Relaxed point defects in MgSnAsP (I212121)

Each is one defect in a periodic cell, named by the atoms that it adds and removes. Nearby atoms may have rearranged, and its site needn't be the most stable one. Unless it was free, the lattice is the bulk crystal's, which may come from another functional.

One P vacancy (As12Mg12P11Sn12, charge +3), relaxed in r2SCAN:
47
Lattice="-2.9772 -9.0398 -5.8563 2.9772 -9.0398 5.8563 -11.9088 0 0" pbc="T T T"
Sn -11.9 -10.533 -4.465
Mg -8.853 -7.564 -4.511
Sn -6.005 -10.609 -4.404
Mg -3.288 -7.86 -4.223
As -4.435 -5.973 -2.953
As -10.395 -12.053 -2.941
As -4.406 -12.014 -2.908
As -7.472 -9.061 -2.922
As -13.361 -9.038 -2.926
As -10.314 -6.106 -2.902
Sn -12.318 -13.267 -1.786
Sn -5.895 -13.556 -1.45
Sn -5.953 -7.522 -1.471
Mg -8.986 -10.498 -1.371
Sn -11.936 -7.498 -1.392
Mg -8.88 -4.481 -1.366
Mg -2.956 -4.543 -1.364
Mg -2.978 -10.481 -1.346
P -7.434 -12.068 -0.064
P -4.463 -15.013 -0.006
P -10.417 -8.946 -0.007
P -4.462 -8.933 -0.005
P -7.427 -6.058 -0.034
P -1.502 -6.06 0.025
P -10.418 -2.965 -0.007
P -4.463 -3.033 -0.006
P -7.343 -0.108 0.026
P -1.585 -0.105 -0.033
P -1.49 -12.069 0.056
Mg -5.947 -10.478 1.337
Sn -3.03 -13.558 1.439
Mg 0.061 -10.498 1.361
Sn -8.902 -7.498 1.381
Mg -5.971 -4.543 1.354
Mg -0.049 -4.477 1.352
Sn -2.976 -7.521 1.464
Sn -8.521 -13.267 1.773
As 1.47 -12.05 2.934
As -4.522 -12.016 2.896
As -1.458 -9.066 2.911
As -7.473 -9.033 2.917
As 1.381 -6.106 2.888
As -4.495 -5.972 2.946
Mg -5.641 -7.855 4.22
Sn -2.926 -10.611 4.393
Sn -8.935 -10.527 4.457
Mg -0.076 -7.567 4.498

One P vacancy (As12Mg12P11Sn12, charge -3), relaxed in r2SCAN:
47
Lattice="-2.9772 -9.0398 -5.8563 2.9772 -9.0398 5.8563 -11.9088 0 0" pbc="T T T"
P -4.448 -8.999 -5.828
Mg -2.787 -7.362 -4.744
Sn -11.87 -10.503 -4.374
Sn -5.919 -10.529 -4.435
Mg -8.935 -7.493 -4.442
As -4.359 -6.007 -3.069
As -1.547 -8.922 -2.983
As -4.397 -12.05 -2.931
As -7.467 -9.056 -2.931
As -10.487 -12.156 -2.847
As -10.342 -5.984 -2.848
Sn -5.893 -7.524 -1.489
Sn -5.969 -13.491 -1.402
Mg -8.932 -10.646 -1.393
Mg -2.916 -10.52 -1.404
Sn -11.874 -7.52 -1.431
Mg -2.96 -4.489 -1.449
Mg -8.922 -4.489 -1.302
Sn -11.771 -13.963 -1.222
P -1.447 -12.144 -0.09
P -4.464 -14.992 -0.005
P -10.417 -9.045 -0.006
P -4.462 -9.034 -0.004
P -7.401 -6.078 0.004
P -1.527 -6.076 -0.015
P -4.464 -2.973 -0.006
P -10.418 -2.859 -0.006
P -7.479 -12.141 0.081
Sn -9.063 -13.96 1.212
Mg -0.004 -4.488 1.293
Sn -2.958 -13.491 1.392
Mg 0.005 -10.646 1.38
Mg -6.009 -10.518 1.396
Sn -8.964 -7.519 1.421
Mg -5.968 -4.489 1.438
Sn -3.033 -7.523 1.48
As -10.35 -12.155 2.836
As 1.414 -5.984 2.84
As -4.53 -12.05 2.922
As -1.462 -9.059 2.92
As -7.383 -8.922 2.972
As -4.569 -6.006 3.059
Sn -8.966 -10.503 4.364
Sn -3.01 -10.529 4.426
Mg 0.006 -7.493 4.431
Mg -6.145 -7.36 4.732
P -4.482 -8.998 5.817

One P vacancy (As12Mg12P11Sn12, charge +1), relaxed in r2SCAN:
47
Lattice="-2.9772 -9.0398 -5.8563 2.9772 -9.0398 5.8563 -11.9088 0 0" pbc="T T T"
Mg -8.939 -7.483 -4.471
Sn -11.907 -10.623 -4.385
Sn -5.991 -10.581 -4.423
Mg -3.227 -7.82 -4.334
As -10.555 -5.955 -3.09
As -7.449 -8.99 -2.959
As -4.391 -5.993 -2.963
As -10.305 -12.02 -2.876
As -4.447 -12.036 -2.916
As -13.391 -9.044 -2.935
Sn -11.911 -7.471 -1.455
Sn -5.928 -7.512 -1.461
Mg -8.987 -4.519 -1.489
Sn -5.966 -13.528 -1.425
Mg -2.959 -10.544 -1.375
Mg -8.889 -10.447 -1.371
Mg -2.922 -4.519 -1.367
Sn -11.66 -13.535 -1.213
P -7.476 -6.042 -0.072
P -4.463 -14.995 -0.004
P -7.482 -12.082 -0.017
P -1.444 -12.082 0.007
P -4.463 -8.977 -0.006
P -10.418 -8.919 -0.007
P -10.418 -3.007 -0.007
P -4.464 -3.018 -0.006
P -1.455 -6.044 0.064
P -7.376 -0.136 0.083
Sn -9.175 -13.535 1.203
Sn -2.961 -13.527 1.416
Mg -5.967 -10.542 1.365
Mg -0.037 -10.446 1.359
Sn -8.927 -7.472 1.445
Mg -6.005 -4.518 1.357
Sn -3.002 -7.513 1.454
Mg 0.059 -4.518 1.476
As -4.48 -12.035 2.905
As 1.378 -12.019 2.866
As -7.445 -9.043 2.925
As -1.477 -8.991 2.948
As -4.539 -5.992 2.955
As -10.282 -5.955 3.078
Mg -5.701 -7.82 4.327
Sn -8.93 -10.62 4.375
Sn -2.936 -10.58 4.412
Mg 0.011 -7.482 4.46
P 1.425 -9.173 5.765

One P vacancy (As12Mg12P11Sn12, charge -1), loosely relaxed in r2SCAN:
47
Lattice="-2.9772 -9.0398 -5.8563 2.9772 -9.0398 5.8563 -11.9088 0 0" pbc="T T T"
P -10.423 -9.07 -5.775
Mg -3.006 -7.417 -4.653
Sn -5.935 -10.499 -4.434
Mg -8.92 -7.49 -4.403
Sn -11.912 -10.582 -4.34
As -4.408 -12.016 -2.963
As -13.441 -8.903 -3.031
As -4.427 -5.973 -3.002
As -7.469 -9.055 -2.907
As -10.473 -12.168 -2.81
As -10.294 -5.988 -2.793
Sn -5.919 -7.53 -1.466
Sn -5.927 -13.48 -1.413
Mg -8.93 -10.638 -1.357
Mg -2.923 -10.5 -1.431
Sn -11.869 -7.514 -1.435
Mg -2.969 -4.467 -1.434
Sn -11.904 -13.922 -1.288
Mg -8.866 -4.495 -1.283
P -1.486 -12.134 -0.087
P -4.463 -15.001 -0.004
P -10.418 -9.034 -0.005
P -4.463 -9.007 -0.005
P -7.372 -6.083 0.026
P -1.555 -6.083 -0.036
P -10.418 -2.928 -0.006
P -4.464 -2.928 -0.005
P -7.44 -12.135 0.075
Sn -8.931 -13.92 1.279
Mg 0.001 -10.638 1.347
Mg -0.062 -4.494 1.271
Sn -2.999 -13.478 1.403
Mg -6.005 -10.499 1.419
Sn -8.968 -7.513 1.425
Mg -5.959 -4.467 1.425
Sn -3.009 -7.53 1.457
As -10.365 -12.168 2.801
As 1.366 -5.986 2.783
As -1.459 -9.055 2.898
As -4.52 -12.014 2.953
As -7.397 -8.904 3.02
As -4.5 -5.973 2.993
Sn -8.925 -10.582 4.329
Sn -2.993 -10.499 4.425
Mg -0.008 -7.489 4.392
Mg -5.924 -7.417 4.641
P 1.494 -9.072 5.764

One P vacancy (As12Mg12P11Sn12, charge +2, atomic moments summing to 0.4 μB), relaxed in r2SCAN:
47
Lattice="-2.9772 -9.0398 -5.8563 2.9772 -9.0398 5.8563 -11.9088 0 0" pbc="T T T"
Mg -8.882 -7.539 -4.49
Sn -11.909 -10.571 -4.421
Sn -5.992 -10.586 -4.414
Mg -3.233 -7.784 -4.318
As -4.424 -5.978 -2.955
As -10.363 -12.045 -2.921
As -4.423 -12.023 -2.919
As -13.381 -9.019 -2.945
As -7.458 -9.036 -2.934
As -10.385 -6.059 -2.947
Sn -11.996 -13.468 -1.498
Sn -5.942 -7.52 -1.464
Sn -5.917 -13.546 -1.444
Mg -8.94 -10.502 -1.381
Mg -2.973 -10.499 -1.383
Sn -11.918 -7.504 -1.408
Mg -8.921 -4.484 -1.403
Mg -2.948 -4.531 -1.36
P -1.564 -0.106 -0.063
P -4.46 -15.008 -0.003
P -7.431 -12.065 -0.044
P -1.493 -12.068 0.018
P -10.419 -8.968 -0.006
P -4.463 -8.959 -0.007
P -7.455 -6.06 -0.047
P -1.479 -6.057 0.04
P -10.418 -2.976 -0.007
P -4.465 -3.012 -0.007
P -7.373 -0.108 0.051
Mg -5.986 -4.525 1.35
Sn -3.002 -13.533 1.428
Mg -5.952 -10.497 1.37
Mg 0.001 -10.502 1.359
Sn -8.932 -7.499 1.404
Mg -0.004 -4.483 1.394
Sn -8.787 -13.415 1.544
Sn -2.989 -7.522 1.455
As -4.508 -12.023 2.907
As 1.426 -12.034 2.916
As -7.459 -9.021 2.925
As -1.471 -9.037 2.924
As -4.509 -5.977 2.942
As 1.46 -6.043 2.939
Mg -5.699 -7.788 4.3
Sn -8.925 -10.562 4.417
Sn -2.941 -10.585 4.403
Mg -0.041 -7.532 4.468

One As vacancy (As11Mg12P12Sn12, charge +3), relaxed in r2SCAN:
47
Lattice="-2.9772 -9.0398 -5.8563 2.9772 -9.0398 5.8563 -11.9088 0 0" pbc="T T T"
Mg -3.211 -7.309 -4.659
Mg -8.88 -7.602 -4.509
Sn -5.968 -10.542 -4.409
As -4.456 -12.083 -2.968
As -10.44 -6.079 -3.037
As -10.404 -12.021 -2.863
As -7.446 -9.022 -2.92
As -4.434 -5.976 -2.877
Sn -11.947 -13.602 -1.459
Mg -8.891 -4.591 -1.466
Sn -5.963 -13.583 -1.441
Mg -8.885 -10.48 -1.367
Sn -5.961 -7.504 -1.436
Mg -2.985 -4.426 -1.389
Mg -3.212 -10.778 -1.175
Sn -11.66 -7.208 -1.126
P -10.471 -3.036 -0.075
P -10.406 -15.008 -0.002
P -4.473 -15.023 0.006
P -7.452 -12.099 -0.031
P -1.454 -12.107 0.002
P -4.446 -8.955 -0.024
P -7.444 -6.054 0.009
P -1.579 -6.054 0
P -4.48 -2.947 0.012
P -7.437 -0.072 -0.042
P -1.448 -0.087 0.028
P -10.388 -8.966 0.052
Sn -8.69 -1.85 1.113
Mg -5.958 -10.541 1.319
Sn -2.983 -13.565 1.437
Sn -8.974 -13.488 1.421
Mg -0.022 -10.521 1.371
Mg -5.932 -4.518 1.37
Mg -0.002 -4.549 1.41
Sn -3 -7.557 1.5
Sn -8.86 -7.513 1.501
As -4.511 -12.045 2.879
As 1.447 -12.002 2.917
As -7.342 -9.045 2.924
As -1.437 -9.027 2.941
As 1.438 -6.072 2.934
As -4.518 -6.025 2.94
Sn -2.95 -10.583 4.353
Sn -8.914 -10.506 4.354
Mg 0.001 -7.56 4.534
Mg -5.962 -7.524 4.487

One As vacancy (As11Mg12P12Sn12, charge -3), relaxed in r2SCAN:
47
Lattice="-2.9772 -9.0398 -5.8563 2.9772 -9.0398 5.8563 -11.9088 0 0" pbc="T T T"
Mg -8.949 -7.495 -4.477
Sn -5.906 -10.549 -4.449
Sn -12.282 -10.308 -4.424
Mg -2.648 -7.939 -4.324
As -10.527 -11.931 -3.059
As -4.186 -6.303 -2.969
As -4.302 -11.863 -2.855
As -7.443 -9.044 -2.947
As -10.602 -6.203 -2.883
Mg -2.714 -10.118 -1.577
Sn -11.875 -13.517 -1.469
Sn -12.38 -7.784 -1.483
Sn -5.898 -13.474 -1.423
Mg -9.015 -10.534 -1.425
Sn -5.844 -7.597 -1.439
Mg -9.003 -4.663 -1.438
Mg -2.954 -4.631 -1.359
P -1.489 -11.954 -0.184
P -10.45 -8.928 -0.065
P -10.43 -3.033 -0.096
P -10.457 -15.057 0.043
P -4.421 -14.946 0.05
P -7.493 -12.055 0.007
P -7.395 -6.103 -0.046
P -4.432 -2.993 -0.029
P -7.426 -0.074 0.04
P -1.413 -0.05 -0.022
P -4.398 -9.047 0.068
P -1.483 -6.036 0.149
Mg 0.011 -10.498 1.291
Sn -8.929 -13.596 1.438
Mg -5.95 -10.568 1.416
Sn -8.927 -7.563 1.402
Mg -6.013 -4.455 1.358
Mg 0.019 -4.448 1.423
Sn -2.818 -13.505 1.48
Sn -3.017 -7.475 1.524
As 1.386 -12.082 2.878
As -1.459 -9.033 2.946
As -10.415 -6.01 2.915
As -4.553 -12.097 2.959
As -7.392 -9.037 2.95
As -4.553 -5.939 2.974
Sn -8.949 -10.618 4.351
Sn -3.017 -10.563 4.425
Mg -5.915 -7.536 4.534
Mg 0.021 -7.493 4.507

One As vacancy (As11Mg12P12Sn12, charge +1), relaxed in r2SCAN:
47
Lattice="-2.9772 -9.0398 -5.8563 2.9772 -9.0398 5.8563 -11.9088 0 0" pbc="T T T"
P -10.423 -9.027 -5.798
Mg -3.099 -7.378 -4.595
Sn -5.958 -10.535 -4.414
Mg -8.918 -7.461 -4.449
Sn -11.919 -10.421 -4.296
As -4.398 -12.1 -3.028
As -10.408 -12.028 -2.905
As -7.485 -9.044 -2.925
As -10.441 -6.041 -2.866
As -4.437 -5.988 -2.896
Sn -11.998 -7.758 -1.627
Sn -11.914 -13.589 -1.46
Sn -5.92 -13.566 -1.455
Sn -5.97 -7.532 -1.455
Mg -2.949 -4.505 -1.351
Mg -3.069 -10.687 -1.325
Mg -8.904 -10.577 -1.334
Mg -8.93 -4.516 -1.32
P -4.428 -8.99 -0.057
P -1.486 -6.187 -0.112
P -10.375 -15.015 -0.005
P -4.433 -15.003 0.002
P -7.398 -12.122 0.002
P -1.444 -12.086 -0.007
P -10.442 -9.033 -0.036
P -7.435 -6.08 0.011
P -4.469 -2.947 0.003
P -1.45 -0.054 0.019
P -10.395 -2.877 0.072
Mg 0.03 -4.603 1.252
Sn -2.979 -13.523 1.443
Mg -5.93 -10.538 1.351
Mg 0.012 -10.526 1.407
Sn -8.96 -7.547 1.399
Sn -2.963 -7.531 1.421
Mg -5.964 -4.494 1.36
Sn -8.904 -13.547 1.46
As -4.522 -12.047 2.95
As 1.475 -12.037 2.944
As -7.401 -9.021 2.89
As -4.484 -5.998 2.897
As 1.438 -6.049 2.907
As -1.486 -9.037 2.957
Sn -8.888 -10.531 4.402
Sn -3.014 -10.538 4.448
Mg -5.926 -7.525 4.45
Mg 0.009 -7.547 4.496

One As vacancy (As11Mg12P12Sn12, charge -1), loosely relaxed in r2SCAN:
47
Lattice="-2.9772 -9.0398 -5.8563 2.9772 -9.0398 5.8563 -11.9088 0 0" pbc="T T T"
Sn -12.308 -10.268 -4.466
Mg -2.801 -7.691 -4.523
Mg -9 -7.555 -4.475
Sn -5.917 -10.542 -4.406
As -10.587 -11.869 -3.027
As -4.307 -6.118 -2.959
As -4.289 -11.918 -2.877
As -7.463 -9.042 -2.925
As -10.61 -6.26 -2.87
Sn -11.875 -13.54 -1.495
Mg -9.005 -4.699 -1.46
Sn -5.864 -13.481 -1.413
Mg -8.992 -10.572 -1.396
Mg -2.753 -10.321 -1.376
Sn -12.318 -7.828 -1.396
Sn -5.924 -7.527 -1.442
Mg -2.949 -4.54 -1.339
P -10.382 -3.03 -0.12
P -10.393 -15.02 -0.021
P -4.453 -15.028 0.027
P -7.434 -12.085 0.016
P -1.446 -12.081 -0.04
P -10.423 -8.97 -0.03
P -4.398 -8.949 0.014
P -7.408 -6.061 0.006
P -4.446 -2.961 0.007
P -7.466 -0.076 -0.017
P -1.425 -0.081 -0.015
P -1.478 -6.022 0.098
Sn -2.889 -13.587 1.422
Mg -5.891 -10.563 1.385
Mg 0.039 -10.518 1.354
Sn -8.928 -7.55 1.414
Mg 0.057 -4.473 1.369
Mg -6.038 -4.388 1.405
Sn -8.897 -13.613 1.461
Sn -2.989 -7.428 1.504
As -4.469 -12.159 2.93
As 1.438 -12.08 2.889
As -7.384 -9.033 2.919
As -1.485 -9.045 2.925
As 1.469 -6.04 2.926
As -4.499 -5.88 2.965
Sn -8.908 -10.617 4.356
Sn -3.004 -10.566 4.425
Mg 0.016 -7.557 4.486
Mg -5.894 -7.515 4.466

One As vacancy (As11Mg12P12Sn12, charge +2, atomic moments summing to 0.4 μB), relaxed in r2SCAN:
47
Lattice="-2.9772 -9.0398 -5.8563 2.9772 -9.0398 5.8563 -11.9088 0 0" pbc="T T T"
Mg -3.134 -7.364 -4.616
Sn -11.845 -10.601 -4.483
Mg -8.898 -7.528 -4.495
Sn -5.968 -10.539 -4.413
As -4.427 -12.096 -3.008
As -10.407 -6.029 -2.965
As -10.409 -12.028 -2.882
As -7.474 -9.034 -2.926
As -4.437 -5.993 -2.891
Sn -11.923 -13.601 -1.452
Sn -5.938 -13.574 -1.451
Mg -8.9 -10.54 -1.353
Sn -11.832 -7.479 -1.375
Sn -5.967 -7.527 -1.448
Mg -8.9 -4.545 -1.369
Mg -2.977 -4.471 -1.369
Mg -3.137 -10.737 -1.257
P -10.382 -15.02 -0.003
P -4.445 -15.012 -0.006
P -7.415 -12.105 -0.016
P -1.445 -12.1 -0.001
P -10.413 -9.01 0.018
P -4.432 -8.974 -0.041
P -7.437 -6.075 0.011
P -1.536 -6.103 -0.039
P -10.425 -2.956 -0.015
P -4.481 -2.947 0.007
P -1.449 -0.074 0.023
P -7.438 -0.023 0.005
Mg -5.94 -10.536 1.339
Mg 0.031 -4.574 1.321
Sn -8.934 -13.513 1.429
Sn -2.975 -13.55 1.434
Mg -0.009 -10.528 1.398
Mg -5.961 -4.501 1.359
Sn -8.918 -7.525 1.451
Sn -2.984 -7.541 1.463
As -4.516 -12.055 2.911
As 1.458 -12.031 2.93
As -7.382 -9.035 2.905
As 1.438 -6.055 2.924
As -4.506 -6.002 2.914
As -1.473 -9.034 2.958
Sn -2.998 -10.569 4.407
Sn -8.907 -10.529 4.377
Mg 0.011 -7.557 4.512
Mg -5.936 -7.528 4.46

One Mg vacancy (As12Mg11P12Sn12, charge -2), loosely relaxed in r2SCAN:
47
Lattice="-2.9772 -9.0398 -5.8563 2.9772 -9.0398 5.8563 -11.9088 0 0" pbc="T T T"
P -4.325 -9.074 -5.702
Sn -5.935 -10.553 -4.472
Mg -8.929 -7.539 -4.466
Sn -11.999 -10.497 -4.376
As -1.693 -8.827 -3.156
As -4.276 -6.218 -3.161
As -4.439 -12.061 -2.936
As -10.411 -12.022 -2.947
As -7.455 -9.06 -2.931
As -10.403 -6.031 -2.909
Mg -2.931 -10.456 -1.487
Sn -11.986 -7.591 -1.497
Sn -5.884 -7.483 -1.515
Mg -3.033 -4.617 -1.481
Sn -11.86 -13.562 -1.412
Sn -5.94 -13.565 -1.434
Mg -8.929 -10.548 -1.381
Mg -8.919 -4.525 -1.382
P -1.505 -12.062 -0.057
P -4.445 -15.015 0.016
P -7.437 -12.103 0.004
P -10.435 -8.991 -0.012
P -4.45 -8.985 -0.009
P -7.425 -6.088 -0.017
P -1.505 -6.078 0
P -10.41 -2.979 -0.016
P -4.468 -3.003 -0.04
P -7.461 -0.053 0.012
P -10.562 -15.045 0.148
Sn -8.954 -13.588 1.415
Mg -0.016 -10.552 1.373
Mg -5.941 -10.54 1.368
Sn -8.927 -7.539 1.439
Mg -5.967 -4.511 1.378
Mg 0.006 -4.531 1.369
Sn -2.891 -13.584 1.454
Sn -2.986 -7.527 1.469
As -4.472 -12.069 2.905
As 1.446 -12.067 2.918
As -7.417 -9.058 2.943
As 1.467 -6.029 2.947
As -1.434 -9.018 2.974
As -4.539 -6.034 2.975
Sn -8.985 -10.552 4.444
Sn -2.99 -10.546 4.42
Mg 0.106 -7.576 4.592
Mg -6.061 -7.502 4.583

One Mg vacancy (As12Mg11P12Sn12, charge -1, atomic moments summing to 0.5 μB), loosely relaxed in r2SCAN:
47
Lattice="-2.9772 -9.0398 -5.8563 2.9772 -9.0398 5.8563 -11.9088 0 0" pbc="T T T"
P -4.32 -9.065 -5.691
Sn -5.931 -10.564 -4.48
Mg -8.933 -7.542 -4.473
Sn -12.013 -10.514 -4.362
As -1.701 -8.784 -3.188
As -4.265 -6.156 -3.163
As -4.437 -12.06 -2.939
As -10.409 -12.03 -2.936
As -7.453 -9.066 -2.948
As -10.4 -6.039 -2.904
Mg -2.932 -10.45 -1.506
Sn -11.991 -7.59 -1.485
Sn -5.874 -7.518 -1.541
Mg -3.009 -4.601 -1.452
Sn -11.901 -13.555 -1.413
Sn -5.942 -13.566 -1.432
Mg -8.935 -10.544 -1.378
Mg -8.916 -4.534 -1.383
P -1.51 -12.038 -0.056
P -4.443 -15.018 0.003
P -7.454 -12.111 -0.005
P -10.435 -8.987 -0.012
P -4.443 -8.987 -0.022
P -7.399 -6.094 -0.045
P -1.509 -6.084 0.016
P -10.41 -2.987 -0.014
P -4.477 -3.008 -0.034
P -7.463 -0.074 0.033
P -10.533 -15.021 0.137
Sn -2.908 -13.566 1.429
Mg -5.945 -10.555 1.354
Mg -0.016 -10.539 1.379
Sn -8.908 -7.541 1.421
Mg -5.972 -4.522 1.378
Mg 0.005 -4.541 1.373
Sn -8.945 -13.564 1.467
Sn -2.998 -7.53 1.482
As -4.479 -12.07 2.906
As 1.437 -12.042 2.941
As -7.408 -9.061 2.937
As 1.473 -6.043 2.935
As -1.448 -9.019 2.982
As -4.553 -6.029 2.994
Sn -2.994 -10.556 4.422
Sn -8.968 -10.545 4.453
Mg -6.048 -7.554 4.587
Mg 0.11 -7.589 4.586

One Sn vacancy (As12Mg12P12Sn11, charge -4), relaxed in r2SCAN:
47
Lattice="-2.9772 -9.0398 -5.8563 2.9772 -9.0398 5.8563 -11.9088 0 0" pbc="T T T"
Mg -8.917 -7.532 -4.617
Sn -5.956 -10.598 -4.408
Sn -11.891 -10.509 -4.417
Mg -2.984 -7.539 -4.437
As -7.516 -9.033 -3.005
As -10.327 -6.035 -3.017
As -10.387 -12.089 -2.946
As -4.412 -12.047 -2.881
As -1.495 -9.025 -2.873
As -4.461 -6.049 -2.877
Sn -6.098 -13.593 -1.523
Sn -11.936 -13.56 -1.424
Mg -8.93 -10.543 -1.394
Sn -5.921 -7.685 -1.372
Sn -11.928 -7.381 -1.391
Mg -8.925 -4.526 -1.395
Mg -3.088 -10.43 -1.251
Mg -2.873 -4.644 -1.263
P -4.452 -14.984 -0.089
P -10.423 -15.022 0.018
P -1.494 -12.073 0.024
P -7.436 -12.035 0.045
P -10.424 -8.982 -0.034
P -7.444 -6.091 -0.021
P -4.46 -3.056 0.045
P -10.417 -2.954 0.007
P -1.514 -0.033 0.005
P -1.506 -6.201 0.123
P -4.407 -8.833 0.164
Mg -5.863 -10.476 1.335
Mg -0.075 -4.556 1.303
Sn -2.99 -13.587 1.443
Sn -8.927 -13.52 1.445
Sn -8.935 -7.538 1.43
Mg -0.091 -10.409 1.474
Mg -5.864 -4.688 1.499
As -1.727 -8.887 2.747
As -4.239 -6.21 2.778
As 1.404 -12.042 2.929
As 1.423 -6.034 2.926
As -4.471 -12.048 2.954
As -7.393 -9.019 2.958
Mg -0.124 -7.662 4.349
Sn -8.95 -10.539 4.414
Sn -2.806 -10.527 4.351
Mg -5.844 -7.401 4.39
P -4.462 -9.121 5.78

One Sn vacancy (As12Mg12P12Sn11, charge -3, atomic moments summing to 0.5 μB), loosely relaxed in r2SCAN:
47
Lattice="-2.9772 -9.0398 -5.8563 2.9772 -9.0398 5.8563 -11.9088 0 0" pbc="T T T"
Mg -8.927 -7.516 -4.559
Mg -2.97 -7.558 -4.452
Sn -11.895 -10.553 -4.385
Sn -5.963 -10.59 -4.403
As -10.336 -12.138 -2.957
As -7.516 -9.034 -2.988
As -10.358 -5.999 -2.997
As -4.407 -12.061 -2.902
As -1.493 -9.045 -2.863
As -4.437 -6.06 -2.879
Sn -6.007 -13.646 -1.502
Sn -11.923 -13.554 -1.426
Mg -8.945 -10.544 -1.395
Sn -5.91 -7.688 -1.38
Sn -11.947 -7.372 -1.393
Mg -8.914 -4.515 -1.388
Mg -3.102 -10.439 -1.263
Mg -2.858 -4.617 -1.309
P -10.409 -15.033 -0.01
P -4.424 -14.982 -0.008
P -7.448 -12.1 -0.023
P -1.496 -12.057 0.021
P -10.437 -8.957 -0.027
P -7.429 -6.099 -0.027
P -10.416 -2.957 0
P -4.449 -3.021 -0.001
P -7.455 -0.08 0.002
P -1.517 -0.046 -0.002
P -1.528 -6.176 0.11
P -4.423 -8.855 0.161
Mg -5.891 -10.516 1.281
Mg -0.063 -4.558 1.283
Sn -8.954 -13.515 1.434
Mg -0.164 -10.321 1.422
Sn -8.927 -7.529 1.439
Mg -5.787 -4.736 1.412
Sn -2.954 -13.559 1.483
As -1.819 -8.713 2.812
As -4.152 -6.366 2.807
As 1.363 -11.983 2.885
As -7.397 -9.056 2.927
As 1.429 -6.019 2.928
As -4.478 -12.024 2.951
Sn -8.954 -10.547 4.404
Sn -2.884 -10.476 4.387
Mg -0.094 -7.591 4.415
Mg -5.861 -7.502 4.417

One interstitial P atom (As12Mg12P13Sn12, charge +1), loosely relaxed in r2SCAN:
49
Lattice="-2.9772 -9.0398 -5.8563 2.9772 -9.0398 5.8563 -11.9088 0 0" pbc="T T T"
Mg -3.722 -7.786 -4.464
Mg -8.899 -7.519 -4.536
Sn -6.11 -10.679 -4.448
Sn -11.785 -10.582 -4.42
As -4.439 -11.991 -2.966
As -7.487 -9.015 -2.966
As -13.291 -8.836 -3.01
As -4.488 -5.899 -2.969
As -10.252 -5.972 -2.933
As -10.363 -12.078 -2.83
Sn -5.937 -13.5 -1.467
Mg -3.058 -10.404 -1.462
Sn -6.013 -7.437 -1.479
Sn -11.999 -13.504 -1.36
Mg -8.919 -10.475 -1.362
Sn -11.782 -7.39 -1.385
Mg -2.889 -4.518 -1.412
Mg -8.91 -4.415 -1.352
P -4.47 -8.858 -0.075
P -4.473 -14.949 -0.024
P -10.164 -14.817 -0.02
P -7.365 -11.987 -0.041
P -1.559 -11.941 -0.038
P -10.403 -8.951 0.023
P -7.498 -6.033 -0.001
P -1.437 -6.017 0.017
P -4.523 -3.144 -0.036
P -10.416 -2.897 0.038
P -7.307 -0.12 -0.025
P -10.303 -16.848 0.683
Mg -5.906 -10.427 1.316
Sn -3.048 -13.431 1.396
Mg 0.03 -10.525 1.368
Sn -2.953 -7.493 1.412
Mg -6.012 -4.573 1.419
Mg 0.029 -4.467 1.405
Sn -8.733 -13.399 1.515
Sn -8.924 -7.498 1.471
As -10.382 -12.009 2.921
As -4.536 -11.959 2.905
As -7.37 -8.988 2.913
As -1.461 -9.038 2.877
As -4.458 -6.008 2.929
As 1.454 -6.002 2.964
Sn -2.893 -10.607 4.387
Sn -8.895 -10.474 4.423
Mg -0.107 -7.477 4.409
Mg -5.784 -7.61 4.461
P 1.16 -9.275 5.669

One interstitial P atom (As12Mg12P13Sn12, charge +3), relaxed in r2SCAN:
49
Lattice="-2.9772 -9.0398 -5.8563 2.9772 -9.0398 5.8563 -11.9088 0 0" pbc="T T T"
Sn -11.8 -10.47 -4.528
Mg -8.857 -7.515 -4.454
Sn -6.176 -10.691 -4.357
Mg -3.608 -7.747 -4.445
As -13.066 -8.314 -3.566
As -10.474 -12.018 -2.893
As -4.428 -11.969 -2.944
As -7.542 -9.066 -2.868
As -4.52 -5.943 -2.908
As -10.041 -5.944 -2.745
Sn -12.2 -13.53 -1.697
Sn -5.87 -13.521 -1.431
Sn -6.028 -7.5 -1.441
Sn -11.716 -7.379 -1.415
Mg -2.886 -4.543 -1.441
Mg -8.953 -10.58 -1.328
Mg -3.138 -10.613 -1.211
Mg -8.793 -4.35 -1.208
P -11.322 -15.723 -0.621
P -1.459 -6.087 -0.075
P -4.461 -15.003 0.001
P -7.43 -12.109 0.003
P -1.495 -12.109 -0.003
P -10.415 -9.024 -0.001
P -4.463 -8.873 0.002
P -4.46 -3.217 0
P -10.416 -2.835 -0.002
P -7.065 -0.242 0.032
P -1.859 -0.239 -0.032
P -7.466 -6.085 0.072
P -9.511 -15.723 0.618
Mg -5.788 -10.614 1.213
Mg -0.133 -4.349 1.204
Mg 0.03 -10.58 1.326
Sn -3.053 -13.521 1.432
Sn -2.896 -7.499 1.443
Sn -9.117 -7.376 1.413
Mg -6.039 -4.543 1.44
Sn -8.634 -13.531 1.695
As 1.116 -5.942 2.743
As -10.359 -12.019 2.892
As -4.494 -11.968 2.944
As -1.381 -9.066 2.867
As -4.405 -5.941 2.909
As -7.768 -8.312 3.564
Sn -2.746 -10.692 4.357
Mg -5.314 -7.749 4.445
Sn -9.034 -10.469 4.527
Mg -0.066 -7.513 4.453
